Relaxed structures from a DFT study of these cases:
- MoO2Cl2 adsorbed on a full inhibitor layer of trimethoxy(propyl)silane (bound by Si(nPr)(OMe)3 + H* → SiC5H13O2* + CH4O; 1.6 per nm²) on amorphous Ta2O5 with 4.7 OH per nm²
- the reaction O-H* + MoO2Cl2 → O-MoO2Cl* + HCl at a full inhibitor layer of trimethoxy(propyl)silane (bound by Si(nPr)(OMe)3 + H* → SiC5H13O2* + CH4O; 1.6 per nm²) on amorphous Ta2O5 with 4.7 OH per nm²
- the reaction O-H* + MoO2Cl2 → O-MoOCl2(OH)* at a full inhibitor layer of trimethoxy(propyl)silane (bound by Si(nPr)(OMe)3 + H* → SiC5H13O2* + CH4O; 1.6 per nm²) on amorphous Ta2O5 with 4.7 OH per nm²
- the reaction O-[C5H13O2Si]* + MoO2Cl2 → O-MoOCl2(O[C5H13O2Si])* at a full inhibitor layer of trimethoxy(propyl)silane (bound by Si(nPr)(OMe)3 + H* → SiC5H13O2* + CH4O; 1.6 per nm²) on amorphous Ta2O5 with 4.7 OH per nm²
- MoO2Cl2 adsorbed on a full inhibitor layer of trimethoxy(propyl)silane (bound by Si(nPr)(OMe)3 + H* → SiC5H13O2* + CH4O; 1.6 per nm²), less one molecule per cell, on amorphous Ta2O5 with 4.7 OH per nm²
- the reaction O-H* + MoO2Cl2 → O-MoO2Cl* + HCl at a full inhibitor layer of trimethoxy(propyl)silane (bound by Si(nPr)(OMe)3 + H* → SiC5H13O2* + CH4O; 1.6 per nm²), less one molecule per cell, on amorphous Ta2O5 with 4.7 OH per nm²
- the reaction O-[C5H13O2Si]* + MoO2Cl2 → O-MoO2Cl* + [C5H13O2Si]Cl at a full inhibitor layer of trimethoxy(propyl)silane (bound by Si(nPr)(OMe)3 + H* → SiC5H13O2* + CH4O; 1.6 per nm²), less one molecule per cell, on amorphous Ta2O5 with 4.7 OH per nm²

They can include metastable forms and reference structures, such as a clean host or a free molecule. Learned potentials proposed many of the starting structures, and made any amorphous part.

A slab (C5H24O68SiTa24), relaxed in r2SCAN+rVV10 with the first 49 atoms held:
122
Lattice="11.1278 0 0 -0.443 11.4116 0 0 0 27.5" pbc="T T F"
H 3.724 9.519 6
H 2.882 7.387 6.176
O 2.842 9.295 6.318
O 2.924 6.495 6.567
H 0.595 9.244 6.573
H 1.854 0.684 7.546
O 0.745 9.534 7.479
H 6.773 5.905 7.679
O 9.882 7.999 7.74
O 7.698 6.181 7.752
O 4.599 10.291 7.785
O 2.536 0.328 8.125
O 4.84 5.154 8.054
Ta 2.679 9.712 8.248
Ta 3.183 6.081 8.387
O 7.596 0.341 8.471
O 9.711 10.951 8.577
H 5.228 4.593 8.747
O 1.61 5.16 8.701
O 10.525 2.332 8.774
O 10.202 5.142 8.752
Ta 9.133 6.652 8.841
O 3.209 7.957 8.753
Ta 5.841 0.005 9.033
O 1.934 2.64 8.963
Ta 10.502 9.309 9.037
O 4.866 1.625 9.154
Ta 9.224 1.087 9.33
Ta 0.371 3.85 9.551
O 7.918 2.576 9.663
O 1.227 9.525 9.707
Ta 3.028 1.444 9.814
O 8.508 8.423 9.819
O 3.427 10.754 9.916
O -0.254 7.551 10.129
O 3.652 5.793 10.381
O 8.093 5.995 10.474
O 5.946 4.169 10.618
O 5.814 10.594 10.649
Ta 7.89 4.029 10.814
O 9.86 3.814 10.904
O 9.649 0.663 11.041
O 5.704 8.032 10.97
O 10.435 9.963 11.014
O 1.763 1.004 11.234
O 3.557 2.826 11.165
O 1.224 3.877 11.188
Ta 7.494 7.897 11.373
O 2.809 8.551 11.393
Ta 0.806 8.43 11.546
Ta 4.327 4.609 11.555
Ta 4.376 9.516 11.615
Ta -0.21 11.405 12.216
O 1.235 6.768 12.417
O -0.047 2.024 12.547
O 7.698 9.408 12.468
O 3.76 11.196 12.524
O 8.006 3.511 12.584
Ta 1.947 2.712 12.711
O 10.199 8.092 12.693
O 0.993 9.983 12.722
O 5.383 5.461 12.917
Ta 10.043 3.593 12.957
O 2.915 4.603 12.959
O 9.966 5.431 12.975
O 7.687 6.823 12.999
O 4.836 9.011 13.361
O 3.552 2.28 13.676
O 9.701 11.106 13.691
O 1.608 0.87 13.769
O 0.773 3.918 13.813
Ta 1.734 5.836 14.02
Ta 3.454 0.363 14.091
Ta 9.642 7.018 14.068
Ta 8.198 10.156 14.165
O 6.69 11.31 14.224
O 3.042 7.161 14.298
Ta 6.493 5.934 14.353
O 9.4 3.142 14.734
O 0.143 6.677 14.902
O 8.673 8.493 14.964
O 2.883 10.049 14.996
O 8.367 5.67 15.132
Ta 4.026 8.536 15.146
O 5.665 7.253 15.251
O 6.309 4.349 15.403
O 4.795 0.815 15.46
O 2.183 5.165 15.804
H 1.106 2.479 15.901
Ta 8.088 3.769 15.9
Ta 6.518 0.355 16.025
O 8.034 10.797 16.141
O 5.396 9.768 16.169
O 7.339 2.048 16.26
H 0.195 0.23 16.452
H 2.586 2.212 16.792
C 1.56 2.595 16.893
O 3.506 7.913 16.878
H 8.328 10.261 16.882
Si 1.705 4.422 17.145
H 5.518 9.444 17.069
H 3.392 7.005 17.186
H 1.234 11.256 17.331
C 0.682 0.29 17.429
H 0.74 6.982 17.406
O 8.82 4.166 17.565
H 9.79 4.388 17.662
O 0.209 4.969 17.65
H 10.168 6.655 17.786
C 0.773 1.741 17.891
O 6.445 0.07 17.953
H 10.891 2.149 18.007
C 0.068 6.359 17.998
H -0.329 11.088 18.134
O 2.797 4.925 18.266
H 6.884 0.701 18.529
H 1.235 1.787 18.883
H 0.276 6.496 19.061
C 2.776 4.469 19.61
H 3.206 3.467 19.685
H 1.758 4.446 20.014
H 3.374 5.152 20.213

A slab (C5H24O68SiTa24), relaxed in r2SCAN+rVV10 with the first 49 atoms held:
122
Lattice="11.1278 0 0 -0.443 11.4116 0 0 0 27.5" pbc="T T F"
H 3.724 9.519 6
H 2.882 7.387 6.176
O 2.842 9.295 6.318
O 2.924 6.495 6.567
H 0.595 9.244 6.573
H 1.854 0.684 7.546
O 0.745 9.534 7.479
H 6.773 5.905 7.679
O 9.882 7.999 7.74
O 7.698 6.181 7.752
O 4.599 10.291 7.785
O 2.536 0.328 8.125
O 4.84 5.154 8.054
Ta 2.679 9.712 8.248
Ta 3.183 6.081 8.387
O 7.596 0.341 8.471
O 9.711 10.951 8.577
H 5.228 4.593 8.747
O 1.61 5.16 8.701
O 10.525 2.332 8.774
O 10.202 5.142 8.752
Ta 9.133 6.652 8.841
O 3.209 7.957 8.753
Ta 5.841 0.005 9.033
O 1.934 2.64 8.963
Ta 10.502 9.309 9.037
O 4.866 1.625 9.154
Ta 9.224 1.087 9.33
Ta 0.371 3.85 9.551
O 7.918 2.576 9.663
O 1.227 9.525 9.707
Ta 3.028 1.444 9.814
O 8.508 8.423 9.819
O 3.427 10.754 9.916
O -0.254 7.551 10.129
O 3.652 5.793 10.381
O 8.093 5.995 10.474
O 5.946 4.169 10.618
O 5.814 10.594 10.649
Ta 7.89 4.029 10.814
O 9.86 3.814 10.904
O 9.649 0.663 11.041
O 5.704 8.032 10.97
O 10.435 9.963 11.014
O 1.763 1.004 11.234
O 3.557 2.826 11.165
O 1.224 3.877 11.188
Ta 7.494 7.897 11.373
O 2.809 8.551 11.393
Ta 4.318 4.604 11.559
Ta 0.8 8.425 11.552
Ta 4.374 9.511 11.61
Ta -0.204 11.406 12.21
O 1.253 6.799 12.494
O 7.681 9.41 12.467
O 3.795 11.193 12.529
O -0.057 2.018 12.565
O 7.987 3.506 12.582
O 10.145 8.078 12.635
Ta 1.936 2.72 12.708
O 0.979 9.965 12.728
O 5.375 5.441 12.932
Ta 9.998 3.565 13.001
O 2.906 4.627 12.98
O 9.954 5.412 13.044
O 7.668 6.816 13.001
O 4.806 8.949 13.356
O 3.56 2.303 13.667
O 9.719 11.106 13.69
O 1.637 0.863 13.753
O 0.762 3.912 13.788
Ta 3.495 0.391 14.09
Ta 1.701 5.822 14.086
Ta 9.641 7.044 14.06
Ta 8.206 10.171 14.15
O 6.726 11.351 14.201
Ta 6.504 5.925 14.344
O 3.049 7.04 14.537
O 9.392 3.161 14.765
O 0.146 6.821 14.892
O 2.925 10.05 14.95
O 8.663 8.509 14.958
O 8.353 5.74 15.189
Ta 4.061 8.548 15.168
O 5.672 7.217 15.276
O 4.857 0.846 15.434
O 6.413 4.286 15.358
H 0.286 2.049 15.643
O 1.74 5.004 15.91
Ta 6.59 0.426 16.006
Ta 8.151 3.892 16.027
O 5.441 9.786 16.118
O 8.064 10.811 16.132
O 7.441 2.085 16.235
H 2.633 1.711 16.304
H 0.651 11.053 16.263
C 0.598 2.325 16.651
O 10.279 4.754 16.839
Si 0.758 4.158 16.871
H 8.306 10.227 16.855
C 1.843 1.525 17.044
O 3.554 8.08 16.969
H 5.544 9.496 17.034
C 1.543 0.035 17.178
H 9.279 6.537 17.174
H 3.207 7.22 17.223
H 10.893 2.021 17.304
H -0.096 6.61 17.436
H 1.996 10.862 17.392
C 10.138 6.003 17.572
O 6.466 0.089 17.925
O 7.995 4.195 17.925
H 2.27 1.897 17.982
H 0.387 11.285 17.992
H 7.133 4.013 18.313
O 1.286 4.467 18.396
H 6.933 0.664 18.535
H 9.975 5.789 18.627
H 10.715 3.715 19.362
C 0.659 3.88 19.524
H 1.123 2.92 19.768
H 0.78 4.552 20.375

A slab (ClH11MoO68Ta24), relaxed in r2SCAN+rVV10 with the first 49 atoms held:
105
Lattice="11.1278 0 0 -0.443 11.4116 0 0 0 27.5" pbc="T T F"
H 3.724 9.519 6
H 2.882 7.387 6.176
O 2.842 9.295 6.318
O 2.924 6.495 6.567
H 0.595 9.244 6.573
H 1.854 0.684 7.546
O 0.745 9.534 7.479
H 6.773 5.905 7.679
O 9.882 7.999 7.74
O 7.698 6.181 7.752
O 4.599 10.291 7.785
O 2.536 0.328 8.125
O 4.84 5.154 8.054
Ta 2.679 9.712 8.248
Ta 3.183 6.081 8.387
O 7.596 0.341 8.471
O 9.711 10.951 8.577
H 5.228 4.593 8.747
O 1.61 5.16 8.701
O 10.525 2.332 8.774
O 10.202 5.142 8.752
Ta 9.133 6.652 8.841
O 3.209 7.957 8.753
Ta 5.841 0.005 9.033
O 1.934 2.64 8.963
Ta 10.502 9.309 9.037
O 4.866 1.625 9.154
Ta 9.224 1.087 9.33
Ta 0.371 3.85 9.551
O 7.918 2.576 9.663
O 1.227 9.525 9.707
Ta 3.028 1.444 9.814
O 8.508 8.423 9.819
O 3.427 10.754 9.916
O -0.254 7.551 10.129
O 3.652 5.793 10.381
O 8.093 5.995 10.474
O 5.946 4.169 10.618
O 5.814 10.594 10.649
Ta 7.89 4.029 10.814
O 9.86 3.814 10.904
O 9.649 0.663 11.041
O 5.704 8.032 10.97
O 10.435 9.963 11.014
O 1.763 1.004 11.234
O 3.557 2.826 11.165
O 1.224 3.877 11.188
Ta 7.494 7.897 11.373
O 2.809 8.551 11.393
Ta 4.331 4.616 11.549
Ta 0.814 8.447 11.54
Ta 4.378 9.517 11.627
Ta 0.236 0.004 12.214
O 1.259 6.746 12.401
O 7.722 9.398 12.472
O 3.779 11.207 12.516
O -0.054 2.028 12.556
O 8.004 3.496 12.578
Ta 1.951 2.715 12.715
O 1.009 9.995 12.704
O 10.268 8.084 12.759
O 2.921 4.607 12.943
O 5.366 5.571 12.851
Ta 10.028 3.585 12.981
O 9.942 5.43 12.996
O 7.714 6.835 13.006
O 4.803 8.99 13.371
O 3.559 2.3 13.679
O 9.717 11.102 13.689
O 1.621 0.877 13.759
O 0.775 3.926 13.816
Ta 1.717 5.832 13.979
Ta 3.472 0.377 14.086
Ta 9.657 7.002 14.107
Ta 8.217 10.155 14.175
O 6.708 11.3 14.218
Ta 6.484 5.962 14.307
O 2.963 7.177 14.389
O 9.384 3.177 14.758
O 0.155 6.58 14.949
O 8.681 8.487 14.972
O 2.894 10.072 14.973
O 6.314 4.229 15.105
O 8.309 5.709 15.183
Ta 4.011 8.542 15.19
O 5.599 7.201 15.268
O 4.824 0.82 15.441
O 2.434 4.956 15.702
Ta 7.993 3.773 15.866
Ta 6.532 0.342 16.025
O 5.454 9.744 16.134
O 8.061 10.81 16.139
O 7.338 2.041 16.284
O 3.466 8.089 16.926
H 8.364 10.299 16.893
H 5.517 9.467 17.058
Mo 3.082 4.683 17.355
O 4.767 4.862 17.387
O 8.534 4.251 17.602
H 3.075 7.511 17.597
O 6.422 0.025 17.937
Cl 2.537 2.59 18.056
H 8.49 5.093 18.059
O 2.432 5.878 18.386
H 6.72 0.688 18.564

A molecule (C5ClH13O2Si), relaxed in r2SCAN+rVV10:
22
C5ClH13O2Si
Si 0.632 -0.232 0.1
C -3.421 -0.598 -1.001
C -1.984 -0.092 -1
C -1.112 -0.815 0.031
H -4.027 -0.076 -1.743
H -3.458 -1.665 -1.229
H -3.886 -0.452 -0.024
H -1.549 -0.217 -1.996
H -1.971 0.982 -0.794
H -1.533 -0.69 1.036
H -1.106 -1.893 -0.162
C 2.806 -1.017 1.514
O 1.424 -1.121 1.205
H 3.084 -1.885 2.11
H 3.005 -0.113 2.095
H 3.414 -1.003 0.605
C 1.666 2.311 0.183
O 0.637 1.362 0.414
H 2.081 2.202 -0.822
H 1.232 3.305 0.284
H 2.47 2.202 0.915
Cl 1.595 -0.495 -1.721
